Relaxed surfaces of CuMg2 (Fddd)

Miller indices refer to the conventional cell with roughly a = 5.2 Å, b = 8.9 Å, c = 18.1 Å. A slab's termination, or an adsorbate's site, needn't be the most stable one. Unless it was free, the lattice is the bulk crystal's, which may come from another functional.

A (101) slab (16 Cu and 32 Mg atoms), relaxed in r2SCAN:
48
Lattice="8.9606 0 0 0 9.4672 0 0 0 23.1173" pbc="T T F"
Cu 0.998 4.316 7.409
Cu 7.963 9.05 7.409
Mg 3.248 0.276 7.454
Mg 5.712 5.01 7.454
Mg 0.44 1.748 7.685
Mg 6.31 1.698 7.654
Mg 2.651 6.432 7.654
Mg 8.521 6.482 7.685
Mg 3.345 3.226 8.136
Mg 5.615 7.959 8.136
Cu 7.81 3.847 8.436
Cu 1.15 8.581 8.436
Cu 5.575 3.45 9.641
Cu 3.385 8.184 9.641
Mg 1.122 4.2 9.964
Mg 7.839 8.934 9.964
Mg 1.848 0.946 10.303
Mg 4.856 0.937 10.251
Mg 4.105 5.67 10.251
Mg 7.112 5.68 10.303
Mg 7.832 2.396 10.724
Mg 1.128 7.13 10.724
Cu 3.374 3.145 10.902
Cu 5.586 7.878 10.902
Cu 1.106 2.724 12.216
Cu 7.855 7.458 12.216
Mg 5.609 3.473 12.393
Mg 3.352 8.207 12.393
Mg 6.329 0.189 12.815
Mg 2.632 4.923 12.815
Mg 0.375 0.199 12.867
Mg 8.585 4.932 12.867
Mg 3.358 1.669 13.154
Mg 5.602 6.403 13.154
Cu 7.865 2.419 13.476
Cu 1.095 7.152 13.476
Cu 5.63 2.022 14.681
Cu 3.33 6.755 14.681
Mg 1.135 2.643 14.981
Mg 7.825 7.377 14.981
Mg 4.04 4.121 15.432
Mg 4.92 8.854 15.432
Mg 7.131 4.171 15.464
Mg 1.829 8.904 15.464
Mg 7.729 0.859 15.663
Cu 3.482 1.553 15.708
Mg 1.232 5.593 15.663
Cu 5.478 6.286 15.708

A (101) slab with Cl added as an adsorbate (1 Cl, 16 Cu and 32 Mg atoms), relaxed in r2SCAN with the first 24 atoms held:
49
Lattice="8.9606 0 0 0 9.4672 0 0 0 23.1173" pbc="T T F"
Mg 3.248 0.276 6.204
Cu 0.998 4.316 6.159
Mg 5.712 5.01 6.204
Cu 7.963 9.05 6.159
Mg 0.44 1.748 6.435
Mg 6.31 1.698 6.404
Mg 2.651 6.432 6.404
Mg 8.521 6.482 6.435
Mg 3.345 3.226 6.886
Mg 5.615 7.959 6.886
Cu 7.81 3.847 7.186
Cu 1.15 8.581 7.186
Cu 5.575 3.45 8.391
Cu 3.385 8.184 8.391
Mg 1.122 4.2 8.714
Mg 7.839 8.934 8.714
Mg 4.856 0.937 9.001
Mg 4.105 5.67 9.001
Mg 1.848 0.946 9.053
Mg 7.112 5.68 9.053
Mg 7.832 2.396 9.474
Mg 1.128 7.13 9.474
Cu 3.374 3.145 9.652
Cu 5.586 7.878 9.652
Cu 7.854 7.455 10.942
Cu 1.116 2.718 10.981
Mg 5.625 3.462 11.119
Mg 3.346 8.202 11.144
Mg 6.344 0.181 11.545
Mg 0.382 0.179 11.596
Mg 2.623 4.915 11.574
Mg 8.573 4.93 11.599
Mg 3.384 1.667 11.886
Mg 5.604 6.397 11.88
Cu 7.891 2.417 12.241
Cu 1.098 7.124 12.241
Cu 5.686 2.003 13.418
Cu 3.384 6.747 13.421
Mg 7.819 7.377 13.666
Mg 1.169 2.59 13.755
Mg 4.125 4.107 14.075
Mg 4.944 8.825 14.147
Mg 1.851 8.893 14.217
Mg 7.15 4.134 14.268
Mg 7.737 0.785 14.378
Cu 3.533 1.529 14.413
Cu 5.533 6.267 14.438
Mg 1.345 5.728 14.475
Cl 0.26 4.019 15.813

A (101) slab with Cl added as an adsorbate (1 Cl, 16 Cu and 32 Mg atoms), relaxed in r2SCAN with the first 24 atoms held:
49
Lattice="8.9606 0 0 0 9.4672 0 0 0 23.1173" pbc="T T F"
Mg 3.248 0.276 6.204
Cu 0.998 4.316 6.159
Mg 5.712 5.01 6.204
Cu 7.963 9.05 6.159
Mg 0.44 1.748 6.435
Mg 6.31 1.698 6.404
Mg 2.651 6.432 6.404
Mg 8.521 6.482 6.435
Mg 3.345 3.226 6.886
Mg 5.615 7.959 6.886
Cu 7.81 3.847 7.186
Cu 1.15 8.581 7.186
Cu 5.575 3.45 8.391
Cu 3.385 8.184 8.391
Mg 1.122 4.2 8.714
Mg 7.839 8.934 8.714
Mg 4.856 0.937 9.001
Mg 4.105 5.67 9.001
Mg 1.848 0.946 9.053
Mg 7.112 5.68 9.053
Mg 7.832 2.396 9.474
Mg 1.128 7.13 9.474
Cu 3.374 3.145 9.652
Cu 5.586 7.878 9.652
Cu 1.086 2.715 10.969
Cu 7.867 7.452 10.967
Mg 5.596 3.473 11.134
Mg 3.347 8.211 11.119
Mg 2.61 4.904 11.547
Mg 6.333 0.178 11.55
Mg 8.574 4.93 11.644
Mg 0.398 0.185 11.665
Mg 3.321 1.672 11.892
Mg 5.606 6.394 11.87
Cu 7.837 2.411 12.189
Cu 1.09 7.132 12.206
Cu 5.558 1.995 13.397
Cu 3.32 6.725 13.355
Mg 1.101 2.636 13.74
Mg 7.797 7.343 13.775
Mg 4.892 8.816 14.138
Mg 3.996 4.071 14.169
Mg 7.065 4.121 14.183
Mg 1.809 8.822 14.326
Mg 7.651 0.927 14.379
Cu 3.424 1.496 14.445
Cu 5.434 6.233 14.397
Mg 1.272 5.583 14.478
Cl 0.422 7.381 15.94

A (101) slab with OH added as an adsorbate (16 Cu, 1 H, 32 Mg and 1 O atoms), relaxed in r2SCAN with the first 24 atoms held:
50
Lattice="8.9606 0 0 0 9.4672 0 0 0 23.1173" pbc="T T F"
Mg 3.248 0.276 6.204
Cu 0.998 4.316 6.159
Mg 5.712 5.01 6.204
Cu 7.963 9.05 6.159
Mg 0.44 1.748 6.435
Mg 6.31 1.698 6.404
Mg 2.651 6.432 6.404
Mg 8.521 6.482 6.435
Mg 3.345 3.226 6.886
Mg 5.615 7.959 6.886
Cu 7.81 3.847 7.186
Cu 1.15 8.581 7.186
Cu 5.575 3.45 8.391
Cu 3.385 8.184 8.391
Mg 1.122 4.2 8.714
Mg 7.839 8.934 8.714
Mg 4.856 0.937 9.001
Mg 4.105 5.67 9.001
Mg 1.848 0.946 9.053
Mg 7.112 5.68 9.053
Mg 7.832 2.396 9.474
Mg 1.128 7.13 9.474
Cu 3.374 3.145 9.652
Cu 5.586 7.878 9.652
Cu 1.105 2.717 10.946
Cu 7.847 7.454 11
Mg 3.338 8.195 11.126
Mg 5.612 3.461 11.159
Mg 2.62 4.912 11.549
Mg 0.385 0.192 11.555
Mg 6.324 0.178 11.579
Mg 8.569 4.907 11.605
Mg 3.351 1.658 11.892
Mg 5.586 6.411 11.909
Cu 7.857 2.375 12.245
Cu 1.078 7.133 12.215
Cu 3.264 6.743 13.434
Cu 5.57 1.984 13.458
Mg 1.127 2.651 13.668
Mg 7.82 7.361 13.787
Mg 4.785 8.846 14.111
Mg 4.025 4.09 14.152
Mg 7.105 4.161 14.224
Mg 1.684 8.858 14.296
Mg 1.228 5.508 14.388
Cu 5.436 6.285 14.44
Mg 7.652 0.923 14.452
Cu 3.382 1.526 14.456
O 8.69 8.786 15.099
H 8.601 8.532 16.026

A (101) slab with OH added as an adsorbate (16 Cu, 1 H, 32 Mg and 1 O atoms), relaxed in r2SCAN with the first 24 atoms held:
50
Lattice="8.9606 0 0 0 9.4672 0 0 0 23.1173" pbc="T T F"
Mg 3.248 0.276 6.204
Cu 0.998 4.316 6.159
Mg 5.712 5.01 6.204
Cu 7.963 9.05 6.159
Mg 0.44 1.748 6.435
Mg 6.31 1.698 6.404
Mg 2.651 6.432 6.404
Mg 8.521 6.482 6.435
Mg 3.345 3.226 6.886
Mg 5.615 7.959 6.886
Cu 7.81 3.847 7.186
Cu 1.15 8.581 7.186
Cu 5.575 3.45 8.391
Cu 3.385 8.184 8.391
Mg 1.122 4.2 8.714
Mg 7.839 8.934 8.714
Mg 4.856 0.937 9.001
Mg 4.105 5.67 9.001
Mg 1.848 0.946 9.053
Mg 7.112 5.68 9.053
Mg 7.832 2.396 9.474
Mg 1.128 7.13 9.474
Cu 3.374 3.145 9.652
Cu 5.586 7.878 9.652
Cu 1.086 2.722 10.988
Cu 7.887 7.448 10.979
Mg 5.602 3.476 11.124
Mg 3.372 8.204 11.139
Mg 0.394 0.192 11.643
Mg 6.349 0.161 11.552
Mg 2.633 4.904 11.568
Mg 8.564 4.922 11.665
Mg 3.335 1.666 11.891
Mg 5.658 6.408 11.899
Cu 7.847 2.386 12.139
Cu 1.139 7.139 12.199
Cu 5.629 1.976 13.355
Cu 3.447 6.725 13.41
Mg 1.132 2.626 13.824
Mg 7.888 7.382 13.758
Mg 4.093 4.074 14.166
Mg 4.991 8.804 14.2
Mg 1.916 8.854 14.188
Cu 3.519 1.503 14.426
Mg 7.222 4.013 14.362
Mg 1.354 5.685 14.411
Mg 7.723 0.907 14.477
Cu 5.591 6.202 14.454
O 8.515 2.619 15.248
H 8.825 2.693 16.158

A (013) slab (16 Cu and 32 Mg atoms), relaxed in r2SCAN:
48
Lattice="5.2204 0 0 0 16.2318 0 0 0 23.1587" pbc="T T F"
Cu 0.753 4.788 7.398
Cu 4.467 12.904 7.398
Mg 1.935 0.651 7.468
Mg 3.285 8.767 7.468
Mg 3.351 5.381 7.601
Mg 1.869 13.497 7.601
Mg 4.597 2.553 7.734
Mg 0.623 10.669 7.734
Mg 0.673 7.356 8.164
Mg 4.547 15.472 8.164
Cu 2.058 3.066 8.444
Cu 3.163 11.182 8.444
Cu 3.326 1.141 9.684
Cu 1.894 9.257 9.684
Mg 0.69 4.933 9.961
Mg 4.531 13.049 9.961
Mg 0.7 1.611 10.291
Mg 3.264 6.966 10.282
Mg 4.52 9.727 10.291
Mg 1.956 15.082 10.282
Mg 3.301 3.663 10.736
Mg 1.919 11.779 10.736
Cu 0.645 7.439 10.944
Cu 4.575 15.555 10.944
Cu 4.575 5.549 12.215
Cu 0.645 13.665 12.215
Mg 3.301 1.21 12.423
Mg 1.919 9.325 12.423
Mg 0.7 3.262 12.868
Mg 1.956 6.022 12.877
Mg 4.52 11.378 12.868
Mg 3.264 14.138 12.877
Mg 4.531 8.056 13.198
Mg 0.69 16.172 13.198
Cu 3.326 3.731 13.475
Cu 1.894 11.847 13.475
Cu 2.058 1.806 14.715
Cu 3.163 9.922 14.715
Mg 4.547 5.632 14.995
Mg 0.673 13.748 14.995
Mg 4.597 2.32 15.425
Mg 0.623 10.436 15.425
Mg 1.869 7.607 15.558
Mg 3.351 15.723 15.558
Mg 1.935 4.221 15.691
Mg 3.285 12.337 15.691
Cu 0.753 0.085 15.761
Cu 4.467 8.201 15.761

A (013) slab with Cl added as an adsorbate (1 Cl, 32 Cu and 64 Mg atoms), relaxed in r2SCAN with the first 48 atoms held:
97
Lattice="10.4408 0 0 0 16.2318 0 0 0 23.1587" pbc="T T F"
Cu 0.753 4.788 6.148
Cu 5.973 4.788 6.148
Cu 4.467 12.904 6.148
Cu 9.688 12.904 6.148
Mg 1.935 0.651 6.218
Mg 7.156 0.651 6.218
Mg 3.285 8.767 6.218
Mg 8.505 8.767 6.218
Mg 3.351 5.381 6.351
Mg 8.571 5.381 6.351
Mg 1.869 13.497 6.351
Mg 7.09 13.497 6.351
Mg 4.597 2.553 6.484
Mg 9.817 2.553 6.484
Mg 0.623 10.669 6.484
Mg 5.844 10.669 6.484
Mg 0.673 7.356 6.914
Mg 5.894 7.356 6.914
Mg 4.547 15.472 6.914
Mg 9.767 15.472 6.914
Cu 2.058 3.066 7.194
Cu 7.278 3.066 7.194
Cu 3.163 11.182 7.194
Cu 8.383 11.182 7.194
Cu 3.326 1.141 8.434
Cu 8.547 1.141 8.434
Cu 1.894 9.257 8.434
Cu 7.114 9.257 8.434
Mg 0.69 4.933 8.711
Mg 5.91 4.933 8.711
Mg 4.531 13.049 8.711
Mg 9.751 13.049 8.711
Mg 0.7 1.611 9.041
Mg 5.92 1.611 9.041
Mg 3.264 6.966 9.032
Mg 8.485 6.966 9.032
Mg 4.52 9.727 9.041
Mg 9.741 9.727 9.041
Mg 1.956 15.082 9.032
Mg 7.176 15.082 9.032
Mg 3.301 3.663 9.486
Mg 8.521 3.663 9.486
Mg 1.919 11.779 9.486
Mg 7.14 11.779 9.486
Cu 0.645 7.439 9.694
Cu 5.865 7.439 9.694
Cu 4.575 15.555 9.694
Cu 9.796 15.555 9.694
Cu 9.789 5.549 10.959
Cu 4.57 5.567 10.968
Cu 0.652 13.658 10.986
Cu 5.877 13.67 10.974
Mg 3.301 1.21 11.178
Mg 8.524 1.212 11.177
Mg 1.923 9.324 11.179
Mg 7.132 9.313 11.155
Mg 0.688 3.262 11.62
Mg 5.904 3.271 11.618
Mg 1.949 6.033 11.628
Mg 7.174 6.039 11.634
Mg 4.542 11.366 11.619
Mg 9.759 11.352 11.646
Mg 3.273 14.136 11.628
Mg 8.498 14.133 11.651
Mg 9.739 8.042 11.932
Mg 0.69 16.175 11.946
Mg 5.911 16.189 11.941
Mg 4.532 8.067 11.96
Cu 3.313 3.748 12.217
Cu 8.533 3.744 12.215
Cu 7.134 11.841 12.243
Cu 1.896 11.851 12.261
Cu 2.054 1.828 13.447
Cu 7.267 1.837 13.447
Cu 8.366 9.88 13.419
Cu 3.151 9.927 13.479
Mg 4.536 5.626 13.748
Mg 9.761 5.615 13.742
Mg 5.943 13.783 13.743
Mg 0.7 13.773 13.787
Mg 4.582 2.341 14.166
Mg 9.807 2.364 14.178
Mg 0.638 10.393 14.221
Mg 5.854 10.409 14.168
Mg 1.867 7.581 14.325
Mg 7.08 7.589 14.323
Mg 3.343 15.735 14.297
Mg 8.558 15.79 14.257
Mg 1.922 4.227 14.449
Mg 7.14 4.236 14.443
Mg 3.405 12.356 14.39
Cu 0.746 0.121 14.491
Cu 5.968 0.118 14.507
Cu 4.448 8.197 14.525
Cu 9.67 8.182 14.492
Mg 8.423 12.262 14.508
Cl 0.013 12.275 15.872

A (013) slab with Cl added as an adsorbate (1 Cl, 32 Cu and 64 Mg atoms), relaxed in r2SCAN with the first 48 atoms held:
97
Lattice="10.4408 0 0 0 16.2318 0 0 0 23.1587" pbc="T T F"
Cu 0.753 4.788 6.148
Cu 5.973 4.788 6.148
Cu 4.467 12.904 6.148
Cu 9.688 12.904 6.148
Mg 1.935 0.651 6.218
Mg 7.156 0.651 6.218
Mg 3.285 8.767 6.218
Mg 8.505 8.767 6.218
Mg 3.351 5.381 6.351
Mg 8.571 5.381 6.351
Mg 1.869 13.497 6.351
Mg 7.09 13.497 6.351
Mg 4.597 2.553 6.484
Mg 9.817 2.553 6.484
Mg 0.623 10.669 6.484
Mg 5.844 10.669 6.484
Mg 0.673 7.356 6.914
Mg 5.894 7.356 6.914
Mg 4.547 15.472 6.914
Mg 9.767 15.472 6.914
Cu 2.058 3.066 7.194
Cu 7.278 3.066 7.194
Cu 3.163 11.182 7.194
Cu 8.383 11.182 7.194
Cu 3.326 1.141 8.434
Cu 8.547 1.141 8.434
Cu 1.894 9.257 8.434
Cu 7.114 9.257 8.434
Mg 0.69 4.933 8.711
Mg 5.91 4.933 8.711
Mg 4.531 13.049 8.711
Mg 9.751 13.049 8.711
Mg 0.7 1.611 9.041
Mg 5.92 1.611 9.041
Mg 3.264 6.966 9.032
Mg 8.485 6.966 9.032
Mg 4.52 9.727 9.041
Mg 9.741 9.727 9.041
Mg 1.956 15.082 9.032
Mg 7.176 15.082 9.032
Mg 3.301 3.663 9.486
Mg 8.521 3.663 9.486
Mg 1.919 11.779 9.486
Mg 7.14 11.779 9.486
Cu 0.645 7.439 9.694
Cu 5.865 7.439 9.694
Cu 4.575 15.555 9.694
Cu 9.796 15.555 9.694
Cu 4.562 5.548 10.978
Cu 9.78 5.561 10.96
Cu 0.665 13.669 10.972
Cu 5.875 13.672 10.958
Mg 3.308 1.197 11.189
Mg 8.501 1.194 11.167
Mg 1.917 9.323 11.186
Mg 7.137 9.321 11.179
Mg 0.656 3.274 11.6
Mg 5.884 3.256 11.645
Mg 1.947 6.028 11.635
Mg 7.162 6.027 11.63
Mg 4.532 11.375 11.628
Mg 9.756 11.372 11.628
Mg 8.495 14.126 11.607
Mg 3.28 14.159 11.657
Mg 9.748 8.064 11.944
Mg 0.668 16.17 11.93
Mg 4.533 8.056 11.96
Mg 5.891 16.164 12.014
Cu 8.517 3.731 12.211
Cu 1.908 11.857 12.223
Cu 7.122 11.852 12.22
Cu 3.292 3.724 12.252
Cu 1.998 1.821 13.4
Cu 7.248 1.817 13.445
Cu 3.168 9.928 13.463
Cu 8.382 9.922 13.457
Mg 9.742 5.63 13.737
Mg 5.899 13.729 13.739
Mg 4.528 5.628 13.764
Mg 0.672 13.735 13.752
Mg 9.774 2.336 14.166
Mg 4.572 2.387 14.246
Mg 0.631 10.443 14.167
Mg 5.85 10.444 14.177
Mg 1.87 7.61 14.309
Mg 7.086 7.605 14.31
Mg 8.539 15.709 14.257
Mg 1.875 4.23 14.439
Mg 7.133 4.239 14.435
Mg 3.301 12.342 14.448
Mg 8.509 12.333 14.444
Mg 3.26 15.673 14.397
Cu 0.695 0.097 14.472
Cu 4.463 8.21 14.525
Cu 9.682 8.205 14.509
Cu 6.02 0.083 14.622
Cl 4.395 0.785 16.187

A (013) slab with OH added as an adsorbate (32 Cu, 1 H, 64 Mg and 1 O atoms), relaxed in r2SCAN with the first 48 atoms held:
98
Lattice="10.4408 0 0 0 16.2318 0 0 0 23.1587" pbc="T T F"
Cu 0.753 4.788 6.148
Cu 5.973 4.788 6.148
Cu 4.467 12.904 6.148
Cu 9.688 12.904 6.148
Mg 1.935 0.651 6.218
Mg 7.156 0.651 6.218
Mg 3.285 8.767 6.218
Mg 8.505 8.767 6.218
Mg 3.351 5.381 6.351
Mg 8.571 5.381 6.351
Mg 1.869 13.497 6.351
Mg 7.09 13.497 6.351
Mg 4.597 2.553 6.484
Mg 9.817 2.553 6.484
Mg 0.623 10.669 6.484
Mg 5.844 10.669 6.484
Mg 0.673 7.356 6.914
Mg 5.894 7.356 6.914
Mg 4.547 15.472 6.914
Mg 9.767 15.472 6.914
Cu 2.058 3.066 7.194
Cu 7.278 3.066 7.194
Cu 3.163 11.182 7.194
Cu 8.383 11.182 7.194
Cu 3.326 1.141 8.434
Cu 8.547 1.141 8.434
Cu 1.894 9.257 8.434
Cu 7.114 9.257 8.434
Mg 0.69 4.933 8.711
Mg 5.91 4.933 8.711
Mg 4.531 13.049 8.711
Mg 9.751 13.049 8.711
Mg 0.7 1.611 9.041
Mg 5.92 1.611 9.041
Mg 3.264 6.966 9.032
Mg 8.485 6.966 9.032
Mg 4.52 9.727 9.041
Mg 9.741 9.727 9.041
Mg 1.956 15.082 9.032
Mg 7.176 15.082 9.032
Mg 3.301 3.663 9.486
Mg 8.521 3.663 9.486
Mg 1.919 11.779 9.486
Mg 7.14 11.779 9.486
Cu 0.645 7.439 9.694
Cu 5.865 7.439 9.694
Cu 4.575 15.555 9.694
Cu 9.796 15.555 9.694
Cu 4.569 5.552 10.96
Cu 9.788 5.568 10.971
Cu 0.663 13.674 10.973
Cu 5.873 13.651 11.002
Mg 3.31 1.213 11.181
Mg 8.51 1.206 11.182
Mg 1.911 9.314 11.15
Mg 7.14 9.323 11.183
Mg 0.685 3.274 11.618
Mg 5.911 3.263 11.621
Mg 1.954 6.037 11.634
Mg 7.168 6.037 11.636
Mg 4.541 11.343 11.602
Mg 9.775 11.369 11.613
Mg 3.284 14.134 11.64
Mg 8.498 14.139 11.625
Mg 4.519 8.048 11.933
Mg 0.689 16.192 11.943
Mg 9.749 8.072 11.962
Mg 5.904 16.152 11.968
Cu 3.318 3.748 12.219
Cu 8.532 3.745 12.221
Cu 1.928 11.846 12.236
Cu 7.135 11.849 12.231
Cu 2.044 1.839 13.448
Cu 3.143 9.893 13.402
Cu 7.26 1.812 13.458
Cu 8.36 9.953 13.484
Mg 4.538 5.641 13.749
Mg 0.76 13.79 13.746
Mg 9.749 5.636 13.752
Mg 5.916 13.724 13.832
Mg 9.794 2.339 14.165
Mg 4.591 2.353 14.176
Mg 0.645 10.421 14.17
Mg 1.865 7.603 14.318
Mg 7.07 7.635 14.316
Mg 5.84 10.513 14.262
Mg 8.556 15.722 14.321
Mg 3.332 15.792 14.265
Mg 1.919 4.241 14.44
Mg 7.136 4.227 14.442
Mg 8.657 12.379 14.368
Cu 0.743 0.123 14.511
Cu 5.963 0.088 14.518
Cu 4.458 8.238 14.496
Cu 9.664 8.217 14.521
Mg 3.254 12.277 14.48
O 5.147 12.279 15.166
H 5.347 12.483 16.087

A (013) slab with OH added as an adsorbate (32 Cu, 1 H, 64 Mg and 1 O atoms), relaxed in r2SCAN with the first 48 atoms held:
98
Lattice="10.4408 0 0 0 16.2318 0 0 0 23.1587" pbc="T T F"
Cu 0.753 4.788 6.148
Cu 5.973 4.788 6.148
Cu 4.467 12.904 6.148
Cu 9.688 12.904 6.148
Mg 1.935 0.651 6.218
Mg 7.156 0.651 6.218
Mg 3.285 8.767 6.218
Mg 8.505 8.767 6.218
Mg 3.351 5.381 6.351
Mg 8.571 5.381 6.351
Mg 1.869 13.497 6.351
Mg 7.09 13.497 6.351
Mg 4.597 2.553 6.484
Mg 9.817 2.553 6.484
Mg 0.623 10.669 6.484
Mg 5.844 10.669 6.484
Mg 0.673 7.356 6.914
Mg 5.894 7.356 6.914
Mg 4.547 15.472 6.914
Mg 9.767 15.472 6.914
Cu 2.058 3.066 7.194
Cu 7.278 3.066 7.194
Cu 3.163 11.182 7.194
Cu 8.383 11.182 7.194
Cu 3.326 1.141 8.434
Cu 8.547 1.141 8.434
Cu 1.894 9.257 8.434
Cu 7.114 9.257 8.434
Mg 0.69 4.933 8.711
Mg 5.91 4.933 8.711
Mg 4.531 13.049 8.711
Mg 9.751 13.049 8.711
Mg 0.7 1.611 9.041
Mg 5.92 1.611 9.041
Mg 3.264 6.966 9.032
Mg 8.485 6.966 9.032
Mg 4.52 9.727 9.041
Mg 9.741 9.727 9.041
Mg 1.956 15.082 9.032
Mg 7.176 15.082 9.032
Mg 3.301 3.663 9.486
Mg 8.521 3.663 9.486
Mg 1.919 11.779 9.486
Mg 7.14 11.779 9.486
Cu 0.645 7.439 9.694
Cu 5.865 7.439 9.694
Cu 4.575 15.555 9.694
Cu 9.796 15.555 9.694
Cu 9.781 5.543 10.982
Cu 4.557 5.566 10.96
Cu 0.656 13.667 10.956
Cu 5.89 13.669 10.972
Mg 3.294 1.2 11.167
Mg 8.532 1.199 11.192
Mg 1.913 9.319 11.18
Mg 7.137 9.327 11.19
Mg 5.868 3.284 11.586
Mg 1.936 6.022 11.63
Mg 7.168 6.03 11.635
Mg 4.54 11.372 11.628
Mg 9.752 11.38 11.629
Mg 3.279 14.12 11.601
Mg 0.656 3.247 11.656
Mg 8.506 14.169 11.67
Mg 4.528 8.066 11.945
Mg 5.897 16.168 11.922
Mg 9.751 8.054 11.961
Mg 0.694 16.159 11.978
Cu 3.294 3.733 12.213
Cu 1.905 11.849 12.219
Cu 7.131 11.863 12.226
Cu 8.51 3.718 12.255
Cu 2.034 1.817 13.441
Cu 7.177 1.845 13.379
Cu 3.16 9.921 13.455
Cu 8.391 9.935 13.466
Mg 4.507 5.637 13.739
Mg 0.689 13.728 13.734
Mg 9.746 5.623 13.769
Mg 5.898 13.741 13.757
Mg 4.548 2.347 14.169
Mg 0.63 10.441 14.174
Mg 5.856 10.447 14.168
Mg 9.772 2.362 14.269
Mg 1.862 7.604 14.309
Mg 7.086 7.615 14.304
Mg 3.314 15.697 14.257
Mg 1.901 4.234 14.437
Mg 7.082 4.249 14.428
Mg 3.297 12.329 14.44
Mg 8.528 12.356 14.445
Mg 8.473 15.722 14.421
Cu 5.899 0.104 14.462
Cu 4.459 8.21 14.511
Cu 9.68 8.211 14.523
Cu 0.83 0.056 14.582
O 9.552 0.786 15.519
H 9.588 0.818 16.479

A (011) slab with Cl added as an adsorbate (1 Cl, 24 Cu and 48 Mg atoms), relaxed in r2SCAN with the first 36 atoms held:
73
Lattice="-10.4408 0 0 -5.2204 -10.1434 0 0 0 25.033" pbc="T T F"
Mg -9.78 -8.004 5.933
Mg -4.56 -8.004 5.933
Mg -8.491 -2.932 5.933
Mg -3.271 -2.932 5.933
Mg -12.336 -10.091 6.385
Mg -7.116 -10.091 6.385
Cu -12.364 -7.431 6.413
Cu -7.144 -7.431 6.413
Mg -11.155 -5.019 6.385
Mg -5.935 -5.019 6.385
Cu -11.128 -2.36 6.413
Cu -5.907 -2.36 6.413
Mg -8.49 -5.684 7.895
Mg -3.269 -5.684 7.895
Mg -9.782 -0.613 7.895
Mg -4.561 -0.613 7.895
Cu -13.69 -8.451 8.23
Cu -8.469 -8.451 8.23
Cu -9.802 -3.379 8.23
Cu -4.582 -3.379 8.23
Mg -11.053 -7.716 8.625
Mg -5.833 -7.716 8.625
Mg -7.218 -2.644 8.625
Mg -1.997 -2.644 8.625
Mg -12.385 -10.064 9.927
Mg -7.165 -10.064 9.927
Mg -11.106 -4.992 9.927
Mg -5.886 -4.992 9.927
Cu -14.998 -9.38 10.268
Cu -9.778 -9.38 10.268
Cu -8.494 -4.308 10.268
Cu -3.273 -4.308 10.268
Mg -13.688 -7.017 10.571
Mg -8.467 -7.017 10.571
Mg -9.804 -1.945 10.571
Mg -4.584 -1.945 10.571
Mg -11.075 -7.718 11.981
Mg -5.859 -7.71 11.952
Mg -7.197 -2.636 11.951
Mg -1.979 -2.635 11.978
Cu -12.377 -5.348 12.265
Cu -7.166 -5.342 12.254
Cu -5.882 -0.269 12.264
Cu -0.673 -0.274 12.255
Mg -13.726 -9.75 12.602
Mg -8.491 -9.747 12.602
Mg -9.771 -4.651 12.62
Mg -4.544 -4.673 12.608
Mg -13.644 -7.022 13.9
Mg -8.432 -7.008 13.908
Mg -4.62 -1.938 13.886
Mg -9.881 -1.909 13.956
Cu -11.055 -6.298 14.309
Cu -5.851 -6.286 14.284
Cu -7.206 -1.216 14.272
Cu -2 -1.195 14.348
Mg -5.91 -9.048 14.615
Mg -12.367 -3.986 14.648
Mg -7.17 -3.977 14.618
Mg -11.011 -9.095 14.673
Mg -13.739 -9.714 16.069
Cu -9.715 -7.315 16.126
Cu -4.528 -7.327 16.089
Mg -4.517 -4.683 16.123
Mg -9.722 -4.649 16.139
Cu -3.374 -2.291 16.054
Cu -8.538 -2.238 16.101
Mg -8.466 -9.729 16.418
Mg -12.369 -6.778 16.592
Mg -7.149 -6.685 16.594
Mg -5.938 -1.704 16.569
Mg -11.104 -1.595 16.722
Cl -1.997 -0.479 18.376

A (011) slab with Cl added as an adsorbate (1 Cl, 24 Cu and 48 Mg atoms), relaxed in r2SCAN with the first 36 atoms held:
73
Lattice="-10.4408 0 0 -5.2204 -10.1434 0 0 0 25.033" pbc="T T F"
Mg -9.78 -8.004 5.933
Mg -4.56 -8.004 5.933
Mg -8.491 -2.932 5.933
Mg -3.271 -2.932 5.933
Mg -12.336 -10.091 6.385
Mg -7.116 -10.091 6.385
Cu -12.364 -7.431 6.413
Cu -7.144 -7.431 6.413
Mg -11.155 -5.019 6.385
Mg -5.935 -5.019 6.385
Cu -11.128 -2.36 6.413
Cu -5.907 -2.36 6.413
Mg -8.49 -5.684 7.895
Mg -3.269 -5.684 7.895
Mg -9.782 -0.613 7.895
Mg -4.561 -0.613 7.895
Cu -13.69 -8.451 8.23
Cu -8.469 -8.451 8.23
Cu -9.802 -3.379 8.23
Cu -4.582 -3.379 8.23
Mg -11.053 -7.716 8.625
Mg -5.833 -7.716 8.625
Mg -7.218 -2.644 8.625
Mg -1.997 -2.644 8.625
Mg -12.385 -10.064 9.927
Mg -7.165 -10.064 9.927
Mg -11.106 -4.992 9.927
Mg -5.886 -4.992 9.927
Cu -14.998 -9.38 10.268
Cu -9.778 -9.38 10.268
Cu -8.494 -4.308 10.268
Cu -3.273 -4.308 10.268
Mg -13.688 -7.017 10.571
Mg -8.467 -7.017 10.571
Mg -9.804 -1.945 10.571
Mg -4.584 -1.945 10.571
Mg -11.08 -7.709 11.948
Mg -7.189 -2.634 11.945
Mg -5.86 -7.701 11.953
Mg -1.973 -2.635 11.954
Cu -12.389 -5.343 12.256
Cu -7.166 -5.341 12.253
Cu -5.875 -0.273 12.259
Cu -0.673 -0.279 12.282
Mg -13.71 -9.75 12.611
Mg -8.502 -9.735 12.597
Mg -9.77 -4.67 12.602
Mg -4.552 -4.661 12.607
Mg -13.662 -7.008 13.9
Mg -8.44 -7.006 13.893
Mg -9.823 -1.951 13.887
Mg -4.609 -1.935 13.927
Cu -11.076 -6.281 14.28
Cu -5.858 -6.271 14.301
Cu -7.18 -1.222 14.286
Cu -1.982 -1.21 14.33
Mg -11.107 -9.04 14.629
Mg -5.857 -9.037 14.618
Mg -12.384 -3.983 14.619
Mg -7.166 -3.97 14.611
Mg -8.494 -9.619 16.039
Mg -13.756 -9.698 16.118
Cu -9.757 -7.284 16.099
Cu -4.531 -7.31 16.111
Mg -4.527 -4.69 16.13
Mg -9.737 -4.629 16.106
Cu -8.516 -2.225 16.091
Cu -3.206 -2.175 16.155
Mg -12.38 -6.744 16.579
Mg -7.172 -6.722 16.584
Mg -11.026 -1.594 16.595
Mg -5.989 -1.518 16.606
Cl -4.553 -2.935 18.019
